Relaxed structures from a DFT study of a Si vacancy near the interface of SiO2 on the polar faces of 4H-SiC

They can include metastable forms and reference structures, such as a clean host or a free molecule. Learned potentials proposed many of the starting structures, and made any amorphous part.

A periodic cell (C182H16O126Si239, net moment 2 μB), relaxed in HSE06:
563
Lattice="10.6704 11.089 0 -11.524 11.089 0 -0.8096 0.6209 25.9901" pbc="T T T"
C 4.066 4.633 0.463
C 3.615 15.709 0.521
C 0.921 5.279 0.627
C 3.163 7.608 0.618
C 2.728 18.714 0.641
C -4.963 6.861 0.718
C 6.152 6.862 0.715
C -2.843 9.033 0.719
C 8.268 9.031 0.72
C -6.607 12.747 0.668
C 4.493 12.688 0.672
C 0.533 16.382 0.738
C 1.875 2.391 0.77
C -1.113 3.047 0.792
C -1.941 6.059 0.805
C 0.168 8.278 0.814
C -5.81 9.829 0.797
C 2.304 10.525 0.783
C -8.791 10.57 0.774
C -0.691 11.197 0.788
C 10.414 11.208 0.781
C 7.513 12.117 0.753
C -3.587 12.157 0.759
C 1.444 13.45 0.782
C -1.531 14.145 0.81
C 6.577 14.964 0.793
C -2.345 17.159 0.822
C -0.251 19.38 0.82
C 5.286 9.755 0.866
C -4.536 15.021 0.873
Si 2.697 5.818 0.975
Si -7.916 14.025 1.241
Si 3.187 13.964 1.25
Si 2.314 16.936 1.185
Si -6.236 8.094 1.344
Si -4.081 10.34 1.284
Si 7.019 10.306 1.303
Si 5.288 16.212 1.307
Si 0.583 3.584 1.373
Si -2.389 4.312 1.396
Si -0.241 6.565 1.415
Si -3.264 7.32 1.36
Si 4.857 8.008 1.414
Si 1.888 8.772 1.361
Si -1.129 9.491 1.39
Si 4.019 11.002 1.392
Si -7.078 11.065 1.375
Si 1.021 11.725 1.4
Si -10.075 11.763 1.392
Si 6.149 13.247 1.372
Si -4.954 13.292 1.39
Si 0.168 14.659 1.4
Si -2.803 15.421 1.421
Si -5.844 16.273 1.375
Si -3.671 18.412 1.364
Si 1.46 19.914 1.356
Si -1.547 20.593 1.391
Si -1.908 12.457 1.515
Si 9.187 12.451 1.508
Si -0.657 17.673 1.45
C 2.318 16.926 3.134
C -3.238 7.321 3.24
C -6.233 8.089 3.226
C 1.929 8.669 3.245
C -4.078 10.338 3.202
C 7.03 10.299 3.213
C 3.186 13.956 3.175
C -7.947 14.126 3.168
C 5.28 16.197 3.205
C -3.626 18.417 3.245
C 1.476 19.906 3.242
C 0.583 3.632 3.251
C -2.401 4.348 3.267
C -0.245 6.539 3.273
C 4.892 7.869 3.335
C -1.103 9.506 3.268
C 4.03 10.96 3.268
C -7.081 11.088 3.252
C 1.042 11.707 3.276
C -10.06 11.783 3.268
C -1.934 12.479 3.348
C 9.164 12.48 3.342
C 6.146 13.22 3.253
C -4.967 13.308 3.269
C 0.189 14.681 3.276
C -2.794 15.458 3.286
C -5.897 16.389 3.317
C -0.642 17.66 3.301
C -1.519 20.62 3.27
Si 2.249 4.293 3.846
Si -4.517 8.587 3.839
Si 1.912 15.2 3.829
Si 4.011 17.437 3.829
Si 0.201 1.915 3.921
Si -0.699 4.834 3.886
Si -3.683 5.595 3.859
Si 1.496 6.892 3.89
Si -1.521 7.79 3.885
Si 6.61 8.552 3.862
Si 3.615 9.198 3.901
Si -7.499 9.337 3.871
Si 0.629 9.956 3.889
Si -2.376 10.75 3.906
Si 8.725 10.751 3.911
Si 5.732 11.492 3.877
Si -5.37 11.561 3.874
Si 2.757 12.223 3.87
Si -8.36 12.343 3.862
Si -0.218 12.961 3.93
Si -3.238 13.739 3.906
Si 7.85 13.713 3.897
Si 4.869 14.466 3.852
Si -6.26 14.579 3.881
Si -1.076 15.931 3.905
Si -4.08 16.715 3.881
Si 1.073 18.165 3.858
Si -1.927 18.9 3.898
Si 0.195 21.133 3.887
C 4.863 6.468 4.025
C 4.551 6.374 5.56
C 2.34 4.138 5.746
C -3.664 5.597 5.748
C -4.51 8.572 5.737
C 6.615 8.577 5.75
C 4.882 14.468 5.749
C 1.92 15.211 5.737
C 4.024 17.438 5.731
C 0.201 1.912 5.794
C -0.665 4.849 5.766
C 1.489 7.067 5.769
C -1.513 7.8 5.767
C -7.49 9.318 5.762
C 3.609 9.288 5.781
C -10.471 10.042 5.779
C 0.625 10.013 5.778
C -2.373 10.753 5.784
C 8.731 10.763 5.787
C -5.356 11.518 5.76
C 5.741 11.5 5.765
C -8.341 12.285 5.761
C 2.757 12.251 5.767
C -0.224 12.979 5.801
C -3.226 13.726 5.782
C 7.863 13.721 5.775
C -6.215 14.488 5.765
C -1.069 15.939 5.779
C -4.054 16.693 5.761
C 1.072 18.168 5.751
C -1.927 18.903 5.778
Si 2.804 5.859 6.325
Si 0.638 3.641 6.383
Si -2.377 4.362 6.373
Si -0.219 6.572 6.376
Si -3.236 7.328 6.36
Si -6.214 8.074 6.37
Si 4.913 8.071 6.363
Si -9.187 8.807 6.391
Si 1.908 8.787 6.399
Si -1.087 9.524 6.398
Si -4.084 10.283 6.397
Si 7.026 10.285 6.405
Si -7.063 11.041 6.39
Si 4.037 11.017 6.396
Si 1.056 11.746 6.405
Si -10.041 11.773 6.403
Si -1.945 12.483 6.389
Si 9.155 12.493 6.387
Si -4.94 13.237 6.382
Si 6.154 13.224 6.382
Si -7.914 13.999 6.394
Si 3.185 13.975 6.39
Si 0.219 14.713 6.384
Si -2.782 15.452 6.381
Si -5.769 16.216 6.352
Si 5.297 16.201 6.362
Si 2.337 16.933 6.384
Si -0.634 17.67 6.376
Si -3.643 18.424 6.376
Si -1.505 20.629 6.404
C -2.367 4.361 8.249
C 2.795 5.855 8.244
C -0.209 6.583 8.246
C -3.234 7.336 8.234
C -5.791 16.216 8.234
C 5.299 16.203 8.243
C -0.631 17.674 8.249
C -3.651 18.428 8.246
C 0.649 3.637 8.256
C -6.21 8.069 8.263
C 4.898 8.061 8.257
C -9.186 8.803 8.279
C 1.911 8.796 8.285
C -1.084 9.534 8.28
C -4.083 10.285 8.286
C 7.022 10.286 8.292
C -7.062 11.03 8.285
C 4.038 11.019 8.29
C -10.041 11.769 8.291
C 1.055 11.756 8.293
C -1.945 12.481 8.259
C 9.155 12.487 8.258
C -4.941 13.222 8.261
C 6.155 13.217 8.262
C -7.907 13.984 8.289
C 3.188 13.973 8.287
C 0.223 14.716 8.26
C -2.784 15.45 8.255
C 2.335 16.932 8.28
C -1.506 20.631 8.285
Si -1.053 3.113 8.848
Si -1.932 6.117 8.823
Si 6.565 14.949 8.834
Si -4.527 14.954 8.831
Si -2.352 17.208 8.829
Si 1.073 5.356 8.889
Si -4.932 6.835 8.885
Si -7.906 7.569 8.915
Si 3.201 7.57 8.909
Si 0.201 8.301 8.9
Si -2.8 9.049 8.9
Si -5.788 9.79 8.919
Si 5.315 9.786 8.919
Si -8.762 10.53 8.914
Si 2.335 10.522 8.918
Si -11.756 11.274 8.908
Si -0.662 11.265 8.907
Si -3.648 12.011 8.916
Si 7.453 12.013 8.918
Si -6.639 12.748 8.94
Si 4.458 12.74 8.942
Si -9.609 13.498 8.923
Si 1.486 13.488 8.925
Si -1.478 14.195 8.851
Si -7.479 15.706 8.91
Si 3.608 15.697 8.917
Si 0.631 16.436 8.912
Si -5.349 17.926 8.889
Si -0.223 19.394 8.902
Si -3.219 20.142 8.908
C -1.039 3.098 10.706
C -1.931 6.123 10.668
C -1.467 14.183 10.709
C -4.537 14.942 10.68
C 6.558 14.939 10.683
C -2.355 17.212 10.674
C 1.065 5.348 10.803
C -4.929 6.832 10.78
C -7.901 7.569 10.819
C 3.2 7.57 10.814
C 0.197 8.297 10.787
C -2.8 9.047 10.793
C -5.786 9.787 10.822
C 5.314 9.785 10.822
C -8.766 10.528 10.801
C 2.331 10.526 10.803
C -11.761 11.279 10.797
C -0.665 11.275 10.796
C -3.643 12.015 10.823
C 7.456 12.016 10.825
C -9.611 13.503 10.826
C 1.484 13.498 10.828
C -7.479 15.703 10.816
C 3.614 15.698 10.822
C 0.629 16.432 10.819
C -5.351 17.923 10.783
C -0.228 19.387 10.79
C -3.223 20.138 10.798
C -6.641 12.743 10.866
C 4.456 12.74 10.868
Si -2.362 4.357 11.088
Si -2.787 15.445 11.089
Si 0.61 3.627 11.448
Si -5.323 5.095 11.385
Si 2.772 5.847 11.447
Si -0.251 6.562 11.386
Si -3.212 7.301 11.382
Si -9.196 8.802 11.416
Si 1.901 8.8 11.414
Si -1.081 9.543 11.391
Si -4.075 10.282 11.436
Si 7.024 10.283 11.438
Si -10.048 11.769 11.405
Si 1.048 11.765 11.406
Si -4.915 13.257 11.447
Si 6.182 13.256 11.449
Si -5.748 16.186 11.385
Si -0.679 17.652 11.396
Si -3.636 18.391 11.386
Si -1.505 20.636 11.394
Si -1.506 1.43 11.452
Si -6.193 8.063 11.46
Si 4.906 8.063 11.461
Si -7.073 11.002 11.478
Si 4.025 10.999 11.479
Si -1.934 12.515 11.452
Si -7.919 13.995 11.495
Si 3.177 13.991 11.499
Si 0.18 14.711 11.456
Si 2.341 16.934 11.452
C -2.356 4.338 12.81
C -2.782 15.427 12.811
C -5.277 5.082 13.264
C 2.788 5.86 13.35
C -0.281 6.53 13.286
C -3.193 7.269 13.275
C -9.216 8.798 13.289
C 1.881 8.796 13.287
C -1.078 9.557 13.258
C -4.075 10.281 13.324
C 7.022 10.282 13.325
C -10.045 11.77 13.26
C 1.051 11.767 13.261
C -5.703 16.172 13.263
C -0.708 17.621 13.294
C -3.619 18.359 13.279
C -1.504 20.649 13.261
C -1.511 1.454 13.426
C 0.567 3.629 13.4
C -6.175 8.056 13.401
C 4.922 8.056 13.402
C -7.075 10.982 13.4
C 4.022 10.98 13.401
C -1.939 12.541 13.427
C -4.9 13.269 13.377
C 6.197 13.268 13.379
C 0.139 14.715 13.407
C 2.36 16.948 13.355
C -7.939 14.013 13.456
C 3.157 14.011 13.46
Si -0.901 4.793 13.836
Si -3.456 5.437 13.785
Si -1.498 7.813 13.836
Si -1.328 15.882 13.84
Si -3.882 16.526 13.786
Si -1.924 18.904 13.841
Si -2.739 2.883 13.869
Si -6.539 6.299 13.917
Si 4.558 6.299 13.915
Si 1.424 7.071 13.886
Si -10.476 10.048 13.878
Si 0.62 10.045 13.878
Si -2.366 10.774 13.925
Si 8.732 10.777 13.925
Si -3.166 13.971 13.869
Si 0.997 18.162 13.89
Si 0.227 1.876 13.987
Si 2.248 4.199 14.033
Si -4.43 8.526 13.953
Si 6.667 8.527 13.955
Si -7.539 9.216 14.03
Si 3.557 9.215 14.03
Si -5.352 11.521 13.961
Si 5.744 11.52 13.963
Si -8.361 12.239 13.957
Si 2.735 12.236 13.959
Si -0.201 12.962 13.99
Si -6.173 14.506 13.954
Si 4.924 14.505 13.956
Si 1.821 15.286 14.038
C -2.373 4.409 15.126
C -2.802 15.496 15.127
H 1.262 7.14 15.333
H 0.838 18.234 15.338
O -6.302 6.161 15.545
O 4.792 6.161 15.544
O -1.554 7.939 15.466
O -10.425 10.216 15.522
O 0.671 10.212 15.522
O -1.981 19.034 15.47
O 0.427 1.659 15.648
O 1.99 4.487 15.648
O -4.101 8.558 15.583
O 6.995 8.561 15.585
O -7.771 8.938 15.647
O 3.324 8.937 15.647
O -2.359 10.507 15.554
O 8.738 10.512 15.555
O -5.46 11.536 15.577
O 5.634 11.536 15.579
O -8.572 12.121 15.587
O 2.524 12.115 15.588
O 0 12.743 15.65
O -6.012 14.719 15.585
O 5.086 14.719 15.586
O 1.562 15.575 15.654
Si -2.605 8.997 16.117
Si -3.034 20.091 16.12
H -2.39 4.449 16.211
Si -9.996 11.635 16.213
Si 1.1 11.629 16.214
H -2.819 15.537 16.212
Si -6.343 16.003 16.512
Si 4.756 16.003 16.514
H -0.71 1.759 17.093
Si 2.395 5.135 17.084
O 2.437 6.749 17.081
Si -8.026 8.245 17.106
Si 3.069 8.245 17.106
Si -5.31 11.837 17.142
Si 5.784 11.837 17.144
H -1.135 12.847 17.085
Si 1.97 16.224 17.09
O 2.012 17.838 17.084
O -4.081 12.863 17.327
O 7.014 12.862 17.328
O -7.65 15.659 17.395
O 3.449 15.659 17.397
O -5.261 16.365 17.648
O -4.832 5.275 17.651
O -2.343 8.935 17.684
O -6.643 12.546 17.742
O 4.451 12.546 17.745
O -2.773 20.03 17.687
O -6.571 8.188 17.792
O 4.523 8.187 17.794
O -9.878 11.491 17.813
O 1.219 11.487 17.814
O -5.035 10.404 17.855
O 6.059 10.403 17.857
O -1.514 12.63 17.945
O -1.091 1.538 17.951
O -9.025 9.095 18.055
O 2.07 9.092 18.057
O 1.5 4.587 18.315
O 1.078 15.679 18.324
Si -2.923 13.242 18.386
Si 8.17 13.239 18.39
O -2.391 3.772 18.513
O -2.815 14.863 18.509
Si -5.525 9.069 18.634
Si 5.57 9.068 18.635
O -2.156 6.472 18.712
O -2.584 17.562 18.704
Si -2.711 7.981 18.93
Si -9.625 10.317 18.931
Si 1.472 10.315 18.933
Si -3.14 19.07 18.928
O -4.322 8.071 19.035
O -4.75 19.159 19.034
Si -6.981 13.304 19.137
Si 4.116 13.303 19.142
Si -5.23 5.034 19.244
Si -5.656 16.124 19.241
O -8.541 13.696 19.269
O 2.555 13.694 19.274
O -6.051 14.572 19.407
O 5.045 14.571 19.411
Si -2.412 5.066 19.487
Si -2.839 16.158 19.483
Si 1.876 3.711 19.64
Si 1.451 14.8 19.648
H -6.278 5.934 19.716
O 0.066 10.019 19.661
H -6.706 17.022 19.714
O -0.362 21.106 19.655
O -3.354 12.546 19.781
O 7.735 12.542 19.784
O -6.236 9.559 19.983
O 4.862 9.556 19.987
O -3.888 5.225 20.13
O -4.315 16.315 20.127
O 0.522 3.005 20.176
O -8.59 10.654 20.151
O 2.509 10.653 20.152
O 0.094 14.098 20.182
O -2.051 8.589 20.257
O -6.575 12.253 20.285
O 4.523 12.252 20.288
O -2.477 19.673 20.256
O -1.751 15.935 20.648
O -1.324 4.84 20.651
Si -7.043 10.764 20.664
Si 4.055 10.762 20.668
Si -1.011 9.683 20.817
Si -1.438 20.769 20.812
O 2.422 4.66 20.863
O 2.001 15.742 20.876
Si -0.517 3.585 21.286
O -1.86 10.968 21.312
O 9.236 10.963 21.308
Si -2.856 12.247 21.282
Si 8.239 12.241 21.282
Si -0.948 14.681 21.289
O -1.554 2.444 21.731
O -1.983 13.539 21.736
O 1.03 6.681 21.778
O 0.624 17.778 21.77
O -0.246 9.006 22.075
O -0.671 20.093 22.069
Si 1.649 5.234 22.173
O -6.58 10.673 22.215
O 4.517 10.671 22.219
O -4.182 12.024 22.207
O 6.918 12.014 22.216
Si 1.222 16.325 22.178
O 0.413 4.198 22.482
O -0.02 15.297 22.485
Si 0.165 7.62 22.771
Si -0.237 18.717 22.767
Si -5.48 11.521 23.066
Si 5.614 11.522 23.072
O -1.182 6.798 23.197
O -1.555 17.875 23.228
O 2.551 5.482 23.495
O 2.098 16.566 23.516
O 4.776 12.653 23.833
O -6.317 12.631 23.854
O -2.369 4.447 24.101
O 1.123 7.898 24.06
O -2.706 15.553 24.131
O 0.712 19.006 24.052
O -7.368 14.781 24.21
O -1.374 2.039 24.337
O -6.045 5.994 24.334
O -7.178 8.192 24.289
O -4.444 8.248 24.307
O 3.925 8.174 24.276
O 2.355 10.108 24.329
O -4.932 10.654 24.3
O 6.143 10.655 24.318
O 3.685 14.777 24.269
O -6.424 17.09 24.303
O -4.854 19.345 24.313
Si -1.594 5.861 24.443
O -8.739 10.122 24.354
O -2.393 10.365 24.369
O -11.111 11.273 24.353
O -0.018 11.26 24.363
O -8.903 12.685 24.394
O 2.187 12.659 24.402
O -1.815 13.112 24.351
O -2.828 21.478 24.363
Si -1.94 16.964 24.497
Si -7.809 16.255 24.582
Si 3.237 16.252 24.628
Si -5.801 7.515 24.842
Si 5.312 7.518 24.838
Si -8.673 8.569 24.782
Si 2.43 8.558 24.761
Si -7.445 13.298 24.768
Si 3.643 13.275 24.775
Si -3.796 9.67 24.855
Si 7.302 9.685 24.859
Si -9.611 11.336 24.924
Si 1.483 11.308 24.929
Si -1.486 11.627 24.918
Si 9.617 11.642 24.909
Si -2.349 3.118 25.063
Si -2.758 14.219 25.078
O -0.191 5.584 25.232
O -0.533 16.749 25.317
O -2.589 6.757 25.36
O 6.987 13.213 25.365
O -4.129 13.277 25.375
O -2.973 17.852 25.381
H 0.988 3.016 25.666
H -0.654 8.869 25.709
H -6.65 10.464 25.694
H 0.554 14.075 25.677
H 5.792 15.568 25.689
H -1.08 19.956 25.715
H 4.438 10.324 25.763
H -5.353 15.678 25.768
